Relaxed point defects in NiSb23O37H5 (P1)

Each is one defect in a periodic cell, named by the atoms that it adds and removes. Nearby atoms may have rearranged, and its site needn't be the most stable one. Unless it was free, the lattice is the bulk crystal's, which may come from another functional.

Ni in place of one O atom (H10Ni3O73Sb46, charge -4, atomic moments summing to 1 μB), loosely relaxed in r2SCAN+rVV10:
132
Lattice="-7.7461 -11.082 -0.0222 3.8555 -5.5059 11.7497 -7.7733 11.1014 0.0639" pbc="T T T"
Sb -5.603 -4.28 0.001
O -3.639 -4.887 0.164
H -10.852 -0.933 0.533
H -3.146 -0.853 0.52
H -12.741 -1.96 0.869
H -4.994 -1.991 0.893
O -1.532 0.062 1.247
O -12.931 -2.814 1.327
O -9.256 -0.022 1.318
O -10.114 -2.899 1.416
O -5.054 -2.83 1.399
O -6.34 -0.097 1.444
O -14.098 0.069 1.392
O -2.275 -2.84 1.513
H -11.077 -2.955 1.607
H -3.262 -2.866 1.619
Sb -0.097 -1.171 1.734
Sb -7.871 -1.334 1.763
Sb -7.791 -6.913 2.036
Sb -3.824 -6.806 2.092
Sb -7.777 4.077 2.188
Sb -3.888 4.229 2.192
H -12.654 -0.624 2.33
O -9.267 -8.21 2.417
O -6.335 -8.21 2.395
H -4.864 -0.637 2.372
O -10.163 -5.562 2.5
O -2.31 -5.599 2.547
O -5.255 -5.473 2.468
O -9.235 2.759 2.477
O -5.312 5.588 2.506
O -6.305 2.789 2.563
O -4.154 -0.801 3.024
H -11.928 -1.795 3.092
H -4.069 -1.771 3.08
O -12.033 -0.825 3.06
O -7.793 -10.319 3.82
Sb -5.957 -9.498 3.863
O -3.902 -7.594 3.948
O -7.763 -6.124 3.888
Sb -5.635 -4.206 3.945
O -11.582 -3.485 3.94
Sb -1.875 1.563 3.896
Sb -9.761 -4.274 3.95
Sb -1.987 -4.265 3.973
O -3.797 -3.466 3.96
O -7.803 0.703 3.972
Sb -9.622 1.496 3.992
O -3.892 3.473 4.042
O -7.723 4.91 4.003
Sb -5.663 6.836 4.024
Sb -5.991 1.505 4.07
O -9.221 -8.237 5.346
O -6.348 -8.231 5.334
O -9.259 2.877 5.343
O -10.135 -5.557 5.438
O -5.313 -5.513 5.414
O -2.386 -5.55 5.454
O -6.373 2.813 5.499
O -5.299 5.519 5.463
Sb -7.776 -6.925 5.723
Sb -3.865 -6.85 5.789
Sb -7.827 4.109 5.844
Sb -3.842 4.244 5.874
Sb -0.025 -1.133 5.975
Sb -11.642 -1.411 6.111
Sb -3.856 -1.395 6.078
O -6.31 -10.901 6.267
O -13.126 -2.781 6.303
Sb -7.847 -1.194 6.33
O -5.303 -2.721 6.385
O -2.357 -2.699 6.378
O -1.503 0.151 6.379
O -10.152 -2.686 6.511
O -9.309 0.135 6.564
O -6.339 0.133 6.559
Sb -5.877 -9.635 7.732
Sb 2.021 -4.093 7.746
O -7.757 -8.858 7.781
Ni -3.864 -8.238 7.785
O -11.657 -4.824 7.806
O -3.822 -4.788 7.813
Sb -5.665 -4.02 7.842
Sb -2.011 -4.01 7.841
O 0.026 -1.902 7.786
Sb -1.851 1.444 7.845
O -4.159 -11.865 7.856
O -3.821 -0.699 7.92
Ni -3.894 2.826 7.883
Sb -9.847 -3.992 7.983
Sb -5.965 1.456 7.979
O -7.796 2.229 8.035
Sb -1.979 -9.788 8.143
O -7.652 -2.023 8.117
O -6.304 -10.874 9.222
O -5.484 -13.961 9.276
O -5.138 -2.861 9.343
O -2.281 -2.72 9.339
O -1.453 0.147 9.296
O -10.369 -2.799 9.445
O -6.115 0.18 9.482
Sb 0.048 -1.173 9.623
Sb -3.803 -1.468 9.732
Sb -4.046 -12.467 9.787
Sb -0.016 -7.072 9.836
Sb -3.888 -6.87 9.838
Ni -1.871 -11.333 9.92
Sb -7.725 -6.976 9.868
Sb -3.913 4.26 9.903
Sb -7.532 -1.24 10.079
O -5.357 -5.553 10.191
O -2.419 -5.572 10.241
O -10.188 -5.533 10.246
O 2.412 -5.534 10.152
O -9.187 -8.278 10.256
O -6.286 -8.259 10.272
O -1.439 -8.296 10.383
O -6.265 2.864 10.407
Sb 2.024 -4.116 11.514
Sb -5.834 -9.637 11.625
Sb -5.653 -4.153 11.625
O -3.906 -14.471 11.703
O -7.686 -10.419 11.701
O -3.953 -7.641 11.679
O -0.068 -6.2 11.691
Sb -9.862 -4.132 11.657
O -3.808 -3.45 11.735
Sb -1.767 1.43 11.67
O -3.897 3.518 11.748
O -7.81 -6.277 11.755
Sb -2.024 -4.333 11.752
Sb -5.775 1.518 11.785

Ni in place of one O atom (H10Ni3O73Sb46, charge +3, atomic moments summing to 1.3 μB), loosely relaxed in r2SCAN+rVV10:
132
Lattice="-7.7461 -11.082 -0.0222 3.8555 -5.5059 11.7497 -7.7733 11.1014 0.0639" pbc="T T T"
O -7.758 1.97 0.031
Sb -13.692 1.248 0.071
H -10.934 -1.209 0.496
H -3.192 -0.978 0.505
H -5.031 -1.988 0.822
O -10.163 -2.703 1.227
H -13.118 -1.969 1.155
O -5.328 -2.817 1.281
O -6.446 -0.04 1.339
O -1.56 0.054 1.342
O -2.465 -2.836 1.43
O -9.119 0.153 1.396
O -13.006 -2.891 1.46
O -14.081 -0.121 1.459
H -11.029 -2.901 1.654
H -3.408 -2.944 1.685
Sb -7.902 -1.425 1.661
Sb -0.179 -1.254 1.813
Ni -7.773 1.579 2.03
Sb -7.758 -6.968 2.109
Sb -3.869 -6.83 2.152
Sb -3.776 4.236 2.262
Sb -7.372 4.401 2.28
O -6.319 -8.288 2.439
O -5.344 -5.529 2.416
H -12.439 -0.579 2.382
O -9.311 -8.189 2.481
O -2.385 -5.575 2.519
O -10.204 -5.445 2.569
H -5.434 -0.729 2.58
O -6.271 2.769 2.62
O -5.459 5.464 2.623
O -11.709 -0.787 2.994
H -11.762 -1.748 3.163
H -4.608 -1.835 3.364
O -5.195 -1.059 3.476
O -7.776 -10.353 3.867
Sb -5.94 -9.548 3.95
O -7.749 -6.16 3.934
Sb -5.73 -4.282 3.923
O -3.916 -3.475 3.904
O -7.633 0.914 3.929
Sb -1.844 1.522 3.949
O -3.886 -7.589 3.987
Sb -2.081 -4.227 3.959
O -11.59 -3.445 3.962
Sb -9.766 -4.223 4.077
O -3.946 3.538 4.127
O -7.747 5.019 4.092
Sb -5.673 6.931 4.101
Sb -5.73 1.652 4.305
Sb -9.509 1.287 4.489
O -9.223 -8.273 5.389
O -6.321 -8.258 5.402
O -5.327 -5.508 5.441
O -10.132 -5.527 5.527
O -2.409 -5.518 5.459
O -9.204 2.946 5.459
O -6.307 2.985 5.615
O -5.315 5.633 5.567
Sb -7.777 -6.971 5.772
Sb -3.876 -6.812 5.802
Sb -7.798 4.252 5.936
Sb -7.451 -1.239 6.038
Sb 0.001 -1.178 6.031
Sb -3.878 4.326 5.969
Sb -11.613 -1.418 6.084
Sb -3.792 -1.304 6.073
O -9.091 0.279 6.296
O -6.282 -10.959 6.374
O -13.108 -2.706 6.389
O -10.137 -2.732 6.386
O -2.399 -2.686 6.362
O -5.434 -2.507 6.388
O -1.501 0.109 6.404
O -6.196 0.268 6.405
O -3.791 -11.774 7.847
Sb -5.931 -9.643 7.806
O -7.782 -8.883 7.829
Ni -3.867 -8.293 7.757
O -3.876 -4.697 7.756
Sb -5.696 -3.963 7.788
Sb -2.035 -3.984 7.812
Sb 2.084 -4.02 7.844
O -7.74 -1.903 7.845
Sb -1.871 1.403 7.848
Sb -1.825 -9.663 7.875
O -11.602 -4.749 7.88
Sb -9.774 -3.983 7.892
O -0.02 -1.954 7.853
O -3.814 -0.66 7.938
O -7.758 2.22 7.929
Ni -3.854 2.86 7.934
Sb -5.889 1.502 7.978
O -5.295 -13.818 9.308
O -6.265 -10.939 9.278
O -5.354 -2.735 9.337
O -9.203 0.093 9.304
O -6.241 0.108 9.325
O -1.465 0.151 9.337
O -2.412 -2.799 9.397
O -10.096 -2.707 9.39
Sb -3.81 -12.533 9.672
Sb -3.903 -6.899 9.74
Sb -3.865 -1.462 9.739
Sb -7.717 -1.191 9.69
Sb 0.011 -1.165 9.666
Sb -0.018 -7.058 9.829
Sb -7.789 -6.987 9.796
Sb -3.886 4.255 9.969
O -6.328 -8.287 10.132
O -2.403 -5.655 10.132
O -5.313 -5.546 10.055
O -1.482 -8.375 10.186
O 2.411 -5.542 10.211
O -10.181 -5.533 10.32
O -6.331 2.77 10.318
O -9.237 -8.204 10.362
Sb -5.823 -4.311 11.516
Sb -1.809 -9.712 11.635
Sb -5.921 -9.607 11.556
O -4.004 -7.663 11.572
O -7.546 -6.092 11.616
Sb -2.042 -4.339 11.559
Sb 2.064 -4.149 11.609
O -3.855 -14.504 11.718
O 0.036 -10.457 11.709
O -7.741 -10.405 11.74
O -0.147 -6.334 11.719
Sb -1.82 1.455 11.696
Sb -5.916 1.481 11.775
O -3.998 3.472 11.8

Ni in place of one O atom (H10Ni3O73Sb46, charge +1, atomic moments summing to 0.9 μB), loosely relaxed in r2SCAN+rVV10:
132
Lattice="-7.7461 -11.082 -0.0222 3.8555 -5.5059 11.7497 -7.7733 11.1014 0.0639" pbc="T T T"
O -3.93 -0.824 0.011
H -3.166 -1.153 0.532
H -10.92 -0.915 0.543
H -12.806 -1.962 0.899
H -5.065 -2.013 0.86
O -5.231 -2.877 1.308
O -9.305 0.005 1.323
O -10.132 -2.858 1.418
O -12.975 -2.815 1.362
O -2.423 -2.831 1.406
O -6.4 -0.078 1.405
O -1.489 -0.004 1.41
O -14.103 -0.03 1.467
H -11.088 -2.923 1.639
H -3.352 -3.003 1.674
Sb -7.923 -1.309 1.76
Sb -0.072 -1.295 1.805
Sb -7.765 -6.962 2.136
Sb -7.777 4.111 2.138
Sb -3.844 -6.854 2.156
Sb -3.856 4.266 2.188
O -9.207 -8.298 2.434
O -6.298 -8.267 2.44
O -5.293 -5.49 2.41
O -2.381 -5.562 2.498
H -5.279 -0.795 2.52
H -12.633 -0.685 2.45
O -9.216 2.789 2.47
O -6.291 2.841 2.479
O -5.294 5.612 2.482
O -10.112 -5.562 2.559
H -11.893 -1.855 3.196
H -4.428 -1.905 3.244
O -12.023 -0.886 3.185
O -4.964 -1.104 3.397
O -7.725 -10.37 3.922
Sb -5.9 -9.528 3.94
O -3.842 -3.507 3.92
O -7.703 4.957 3.95
O -3.913 -7.591 3.996
O -7.705 -6.169 3.956
Sb -5.673 -4.274 3.962
Sb -2.019 -4.264 3.965
Sb -9.775 -4.239 4.002
O -11.598 -3.476 3.97
O -7.709 0.732 3.977
Sb -9.554 1.506 3.999
Sb -1.806 1.505 3.954
Sb -5.891 1.587 3.984
O -3.893 3.527 4.042
Sb -5.681 6.832 3.996
O -6.308 -8.279 5.429
O -9.204 -8.239 5.362
O -9.221 2.913 5.355
O -10.149 -5.49 5.533
O -5.287 -5.533 5.463
O -2.376 -5.535 5.465
O -6.314 2.858 5.462
O -5.305 5.581 5.512
Sb -7.742 -6.969 5.789
Sb -3.828 -6.839 5.824
Sb -7.772 4.17 5.788
Sb -3.853 4.263 5.867
Sb -3.814 -1.375 6.042
Sb 0.05 -1.145 6.018
Sb -7.7 -1.037 5.987
Sb -11.65 -1.379 6.146
O -2.355 -2.72 6.348
O -9.2 0.277 6.279
O -6.179 -10.983 6.417
O -13.122 -2.685 6.427
O -10.161 -2.693 6.438
O -5.318 -2.65 6.383
O -6.194 0.196 6.405
O -1.417 0.157 6.4
Sb -5.883 -9.636 7.839
Ni -3.842 -8.245 7.832
Sb -9.847 -4.054 7.837
Sb 2.016 -4.066 7.768
Sb -5.647 -3.975 7.823
Sb -1.993 -3.989 7.822
O 0.003 -1.955 7.828
Sb -5.862 1.546 7.8
Sb -1.789 -9.636 7.878
O -7.737 -8.889 7.853
O -11.671 -4.772 7.91
O -3.83 -4.741 7.865
O -7.846 -1.678 7.919
O -3.763 -0.643 7.887
Sb -1.838 1.406 7.865
O -7.716 2.282 7.882
Ni -3.827 2.875 7.886
O -3.734 -11.894 8.03
Ni -9.553 -0.864 8.611
O -5.488 -13.912 9.314
O -6.231 -10.972 9.277
O -10.192 -2.717 9.341
O -5.302 -2.667 9.299
O -2.318 -2.726 9.338
O -1.451 0.127 9.328
O -6.131 0.283 9.326
Sb -3.779 -1.426 9.698
Sb 0.022 -1.192 9.652
Sb -4.034 -12.73 9.885
Sb -7.799 -7.007 9.871
Sb -0.029 -7.014 9.855
Sb -3.917 -6.831 9.851
Sb -7.484 -1.036 9.879
Sb -3.938 4.239 9.942
O -1.413 -8.417 10.209
O 2.381 -5.562 10.238
O -5.341 -5.495 10.203
O -9.231 -8.311 10.293
O -6.311 -8.259 10.259
O -10.19 -5.578 10.296
O -2.386 -5.63 10.273
O -6.274 2.889 10.323
O -3.875 -14.536 11.583
O 0.11 -10.438 11.585
Sb -5.867 -9.601 11.647
O -7.683 -10.427 11.732
Sb -1.766 -9.721 11.662
O -3.955 -7.653 11.673
O -7.857 -6.241 11.741
Sb -2.058 -4.302 11.744
Sb 2.031 -4.239 11.7
Sb -5.667 -4.139 11.662
O -3.835 -3.422 11.689
Sb -1.778 1.398 11.721
Sb -5.821 1.558 11.707
Sb -9.818 -4.281 11.765
O -3.982 3.456 11.781

Ni in place of one O atom (H10Ni3O73Sb46, charge -1, atomic moments summing to 0.7 μB), loosely relaxed in r2SCAN+rVV10:
132
Lattice="-7.7461 -11.082 -0.0222 3.8555 -5.5059 11.7497 -7.7733 11.1014 0.0639" pbc="T T T"
O -3.833 -4.957 -0.003
Sb -5.678 -4.216 0.008
Sb -9.751 -4.089 0.013
H -3.155 -1.114 0.492
H -10.88 -0.958 0.527
H -5.065 -1.985 0.893
H -12.778 -1.927 0.852
O -12.994 -2.768 1.321
O -9.237 0.025 1.341
O -1.461 0.024 1.313
O -2.361 -2.891 1.365
O -5.255 -2.823 1.376
O -14.11 0.058 1.359
O -10.168 -2.822 1.498
O -6.307 -0.062 1.456
H -3.298 -2.973 1.641
H -11.127 -2.886 1.709
Sb -0.029 -1.255 1.712
Sb -7.847 -1.266 1.81
Sb -7.797 -6.922 2.139
Sb -3.883 -6.83 2.132
Sb -7.764 4.106 2.158
Sb -3.885 4.253 2.189
H -12.643 -0.624 2.324
O -6.321 -8.214 2.435
H -4.81 -0.65 2.361
O -9.229 -8.259 2.457
O -2.384 -5.577 2.491
O -10.144 -5.542 2.516
O -5.306 -5.457 2.451
O -9.223 2.792 2.451
O -6.287 2.827 2.513
O -5.317 5.598 2.526
O -4.1 -0.831 3.005
H -11.954 -1.775 3.136
H -4.045 -1.799 3.107
O -12.034 -0.807 3.066
O -7.739 -10.355 3.896
Sb -5.919 -9.515 3.898
Sb -2 -4.282 3.946
O -3.811 -3.472 3.904
O -7.762 0.722 3.919
O -3.906 -7.578 3.979
O -7.765 -6.141 3.971
Sb -9.791 -4.264 4.008
Sb -5.643 -4.213 3.987
O -11.608 -3.481 3.958
Sb -9.592 1.51 3.957
Sb -5.942 1.539 4.01
Sb -1.821 1.511 3.95
O -3.894 3.493 4.039
O -7.741 4.938 3.978
Sb -5.683 6.834 4.041
O -9.245 2.881 5.334
O -9.181 -8.277 5.402
O -6.292 -8.236 5.367
O -5.299 -5.524 5.442
O -10.181 -5.555 5.473
O -2.399 -5.535 5.452
O -6.341 2.84 5.451
O -5.321 5.555 5.527
Sb -7.738 -6.971 5.791
Sb -3.854 -6.845 5.815
Sb -7.803 4.12 5.813
Sb -3.881 4.231 5.873
Sb 0.017 -1.159 6
Sb -3.837 -1.376 6.053
Sb -11.615 -1.342 6.106
Sb -7.791 -1.147 6.088
O -6.226 -10.976 6.336
O -5.287 -2.724 6.321
O -13.096 -2.674 6.401
O -2.353 -2.692 6.355
O -6.285 0.141 6.431
O -1.456 0.131 6.405
O -9.227 0.19 6.415
O -10.117 -2.616 6.516
O -3.956 -11.651 7.842
Sb -5.752 -9.781 7.825
Ni -3.842 -8.231 7.832
O -3.838 -4.747 7.833
Sb -5.673 -3.981 7.808
Sb -2.018 -3.997 7.81
Sb 2.091 -3.997 7.809
O 0.011 -1.931 7.823
O -7.643 -8.978 7.876
O -11.601 -4.699 7.933
Sb -9.742 -3.99 7.91
O -7.619 -2.002 7.874
O -3.88 -0.695 7.906
Sb -5.95 1.401 7.918
Sb -1.774 1.45 7.85
Ni -3.875 2.815 7.881
Sb -1.9 -9.768 7.995
O -7.793 2.179 7.957
Ni -2.388 -11.922 9.053
O -6.173 -11.075 9.324
O -2.305 -2.707 9.323
O -1.446 0.137 9.316
O -5.476 -13.847 9.353
O -5.247 -2.804 9.353
O -6.322 0.127 9.381
O -9.912 -2.78 9.454
Sb -3.832 -1.471 9.71
Sb -7.818 -1.259 9.745
Sb -0.054 -1.249 9.665
Sb -0.048 -7.105 9.817
Sb -7.704 -7.015 9.853
Sb -3.913 -6.876 9.88
Sb -3.888 4.271 9.873
O -9.183 -8.293 10.24
O -5.346 -5.552 10.23
O 2.414 -5.555 10.191
O -10.157 -5.533 10.23
Sb -4.507 -12.413 10.334
O -1.457 -8.437 10.281
O -6.26 -8.275 10.331
O -2.407 -5.629 10.277
O -6.309 2.793 10.309
O -3.904 -14.442 11.56
Sb -5.648 -4.15 11.647
Sb 2.012 -4.208 11.618
Sb -9.831 -4.146 11.636
O -7.718 -10.392 11.747
O -3.916 -7.631 11.728
O -0.065 -6.342 11.695
O -7.8 -6.248 11.716
Sb -2.02 -4.321 11.737
O -3.802 -3.445 11.7
Sb -5.919 1.417 11.673
Sb -1.81 1.454 11.676
O -3.895 3.484 11.7

Ni in place of one O atom (H10Ni3O73Sb46, charge -3, atomic moments summing to 0.5 μB), loosely relaxed in r2SCAN+rVV10:
132
Lattice="-7.7461 -11.082 -0.0222 3.8555 -5.5059 11.7497 -7.7733 11.1014 0.0639" pbc="T T T"
O -3.594 -4.932 0.08
H -10.875 -0.913 0.538
H -3.192 -0.903 0.515
H -5.065 -2.082 0.894
H -12.763 -1.947 0.886
O -12.931 -2.808 1.337
O -9.259 -0.007 1.328
O -1.542 0.071 1.273
O -10.11 -2.886 1.417
O -5.068 -2.935 1.374
O -6.336 -0.109 1.441
O -2.298 -2.847 1.473
O -14.107 0.034 1.458
H -11.071 -2.944 1.62
H -3.284 -2.912 1.589
Sb -7.88 -1.321 1.766
Sb -0.138 -1.193 1.752
Sb -7.769 -6.958 2.039
Sb -3.793 -6.857 2.126
Sb -7.757 4.071 2.196
Sb -3.874 4.242 2.191
H -4.861 -0.673 2.345
O -6.323 -8.271 2.392
O -9.266 -8.221 2.415
H -12.658 -0.651 2.373
O -2.302 -5.614 2.539
O -10.15 -5.548 2.501
O -5.233 -5.534 2.469
O -9.226 2.762 2.484
O -5.304 5.59 2.514
O -6.291 2.781 2.564
O -4.152 -0.834 2.999
H -11.9 -1.808 3.123
H -4.056 -1.803 3.053
O -12.01 -0.84 3.081
O -7.809 -10.335 3.835
Sb -5.967 -9.539 3.898
O -7.744 -6.146 3.876
Sb -5.604 -4.229 3.912
O -3.775 -3.483 3.941
Sb -1.883 1.561 3.901
O -3.878 -7.619 3.977
Sb -9.759 -4.268 3.962
Sb -1.97 -4.282 3.966
O -11.575 -3.478 3.951
O -7.789 0.689 3.96
Sb -9.607 1.49 3.997
O -3.878 3.483 4.041
O -7.707 4.902 4.01
Sb -5.656 6.839 4.035
Sb -5.978 1.493 4.063
O -9.22 -8.229 5.342
O -6.347 -8.234 5.337
O -10.11 -5.548 5.45
O -5.291 -5.515 5.409
O -9.243 2.863 5.354
O -2.366 -5.557 5.456
O -6.357 2.795 5.504
O -5.27 5.533 5.479
Sb -7.772 -6.92 5.719
Sb -3.85 -6.844 5.808
Sb -7.812 4.095 5.847
Sb -3.816 4.251 5.87
Sb -0.05 -1.124 5.979
Sb -11.675 -1.386 6.127
Sb -3.845 -1.398 6.06
O -6.342 -10.876 6.255
O -13.139 -2.771 6.297
Sb -7.842 -1.186 6.31
O -5.293 -2.724 6.354
O -2.343 -2.703 6.357
O -1.52 0.17 6.382
O -10.161 -2.628 6.53
O -6.329 0.138 6.542
O -9.302 0.142 6.564
Sb -5.893 -9.629 7.729
Sb 2.029 -4.084 7.746
O -7.766 -8.841 7.793
Ni -3.863 -8.248 7.806
O -3.807 -4.8 7.789
Sb -5.647 -4.029 7.801
Sb -2.001 -4.013 7.819
O 0.006 -1.878 7.792
O -4.259 -11.82 7.857
O -11.624 -4.731 7.883
O -3.809 -0.714 7.903
Sb -5.951 1.492 7.931
Sb -1.858 1.46 7.851
Ni -3.883 2.868 7.891
O -7.794 2.219 8.032
Sb -9.852 -3.833 8.076
O -7.638 -2.004 8.105
Sb -1.968 -9.817 8.167
O -6.326 -10.858 9.231
O -5.525 -13.951 9.273
O -5.138 -2.875 9.316
O -2.274 -2.736 9.328
O -1.471 0.169 9.308
O -6.057 0.222 9.445
O -10.368 -2.523 9.468
Sb 0.017 -1.165 9.634
Sb -3.795 -1.485 9.713
Sb -4.221 -12.354 9.814
Ni -1.885 -11.514 9.829
Sb -0.041 -7.093 9.824
Sb -3.905 -6.884 9.845
Sb -7.742 -6.959 9.869
Sb -3.909 4.311 9.905
Sb -7.445 -1.17 10.046
O -5.355 -5.56 10.197
O -2.426 -5.607 10.244
O 2.395 -5.521 10.168
O -1.444 -8.367 10.345
O -9.204 -8.253 10.265
O -6.3 -8.236 10.27
O -10.21 -5.469 10.295
O -6.263 2.876 10.378
Sb 2.021 -4.11 11.539
Sb -5.855 -9.616 11.62
Sb -5.635 -4.157 11.624
O -3.907 -14.465 11.731
O -7.695 -10.404 11.701
Sb -1.709 -9.905 11.652
O -3.966 -7.637 11.685
O -7.821 -6.238 11.749
O -0.097 -6.224 11.673
Sb -2.013 -4.356 11.743
O -3.794 -3.459 11.728
Sb -1.775 1.446 11.673
Sb -5.748 1.54 11.746
O -3.912 3.543 11.744
Sb -9.874 -4.146 11.775

Ni in place of one H atom (H9Ni3O74Sb46, charge +1, atomic moments summing to 1.9 μB), loosely relaxed in r2SCAN+rVV10:
132
Lattice="-7.7461 -11.082 -0.0222 3.8555 -5.5059 11.7497 -7.7733 11.1014 0.0639" pbc="T T T"
O -11.661 -0.75 0.035
Ni -2.146 -1.358 0.113
O -7.88 9.17 0.088
H -10.844 -0.937 0.551
H -4.963 -1.96 0.792
H -12.741 -1.931 0.905
O -2.446 -2.937 1.32
O -5.192 -2.802 1.27
O -9.234 0.011 1.343
O -10.139 -2.863 1.45
O -13.06 -2.736 1.381
O -6.315 -0.09 1.447
O -1.401 0.049 1.391
O -13.933 0.115 1.505
H -3.404 -2.977 1.559
H -11.078 -2.944 1.717
Sb -7.851 -1.297 1.789
Sb 0.139 -1.126 1.933
Sb -7.755 -6.935 2.15
Sb -3.928 -6.841 2.158
Sb -7.754 4.103 2.161
Sb -3.934 4.253 2.223
O -9.19 -8.311 2.399
H -4.823 -0.713 2.356
H -12.379 -0.595 2.354
O -6.274 -8.218 2.492
O -2.426 -5.576 2.47
O -5.356 -5.485 2.486
O -9.201 2.778 2.453
O -6.275 2.842 2.541
O -5.359 5.606 2.541
O -10.182 -5.574 2.564
H -4.059 -1.837 3.138
O -4.176 -0.871 3.07
O -11.823 -0.848 3.111
H -11.831 -1.821 3.168
O -7.723 -10.401 3.812
Sb -2.024 -4.296 3.931
O -3.834 -3.494 3.925
Sb -9.591 1.504 3.941
Sb -1.823 1.487 3.915
Sb -5.897 -9.522 3.962
O -3.912 -7.593 4.008
O -7.781 -6.168 3.981
Sb -9.802 -4.291 4.031
Sb -5.665 -4.229 4.01
O -11.62 -3.489 3.99
O -7.759 0.708 3.971
Sb -5.933 1.536 4.01
O -7.771 4.912 3.985
O -3.913 3.476 4.065
Sb -5.698 6.829 4.076
O -9.208 -8.306 5.363
O -6.346 -8.278 5.434
O -2.401 -5.549 5.45
O -9.238 2.814 5.401
O -10.187 -5.561 5.536
O -5.319 -5.533 5.476
O -6.331 2.815 5.494
O -5.34 5.542 5.553
Sb -7.799 -6.987 5.803
Sb -3.863 -6.835 5.833
Sb -7.808 4.112 5.82
Sb -3.902 4.221 5.892
Sb -7.751 -1.144 6.021
Sb -11.632 -1.42 6.081
Sb -3.844 -1.369 6.07
Sb -0.007 -1.2 6.055
O -6.286 -10.968 6.371
O -13.102 -2.735 6.448
O -10.162 -2.734 6.418
O -5.316 -2.697 6.358
O -2.35 -2.682 6.359
O -9.263 0.101 6.417
O -6.27 0.132 6.449
O -1.477 0.107 6.424
Sb -5.94 -9.662 7.807
Sb -1.895 -9.719 7.804
Ni -3.912 -8.278 7.819
O -3.848 -4.742 7.836
Sb -5.675 -3.985 7.83
Sb -2.019 -3.999 7.801
O -7.726 -1.941 7.84
O -3.869 -11.781 7.854
O -7.791 -8.894 7.864
Sb -9.783 -3.997 7.886
Sb 2.068 -4.01 7.894
O 0.04 -1.97 7.874
O -3.848 -0.666 7.93
Sb -1.882 1.392 7.863
Sb -5.966 1.467 7.858
O -7.825 2.168 7.872
Ni -3.903 2.846 7.938
O -11.619 -4.765 8.008
O -6.284 -10.943 9.286
O -5.311 -2.724 9.34
O -2.306 -2.732 9.312
O -9.3 0.068 9.314
O -1.486 0.133 9.346
O -5.293 -13.834 9.39
O -10.093 -2.699 9.385
O -6.37 0.228 9.386
Sb -3.807 -12.505 9.678
Sb -3.793 -1.493 9.729
Sb -7.794 -1.2 9.662
Sb -0.002 -1.172 9.684
Sb -0.328 -6.977 9.787
Sb -7.774 -6.975 9.903
Sb -3.978 -6.903 9.862
Sb -3.792 4.337 9.937
O -1.624 -8.418 10.185
O -2.413 -5.696 10.21
O -5.359 -5.535 10.221
O -6.322 -8.258 10.298
O -9.295 -8.214 10.33
O -10.074 -5.491 10.326
O 2.456 -5.526 10.399
O -6.499 2.894 10.446
O -0.165 -6.235 11.596
Sb -6.054 1.296 11.574
O -3.729 -14.42 11.715
O -0.096 -10.542 11.693
O -7.766 -10.373 11.747
Sb -1.902 -9.674 11.693
Sb -5.919 -9.621 11.682
O -3.958 -7.664 11.706
Sb -1.923 -4.425 11.712
Sb -5.579 -4.136 11.665
Sb 2.174 -4.004 11.737
O -3.728 -3.503 11.66
Sb -1.848 1.467 11.74
Sb -9.699 -4.147 11.763
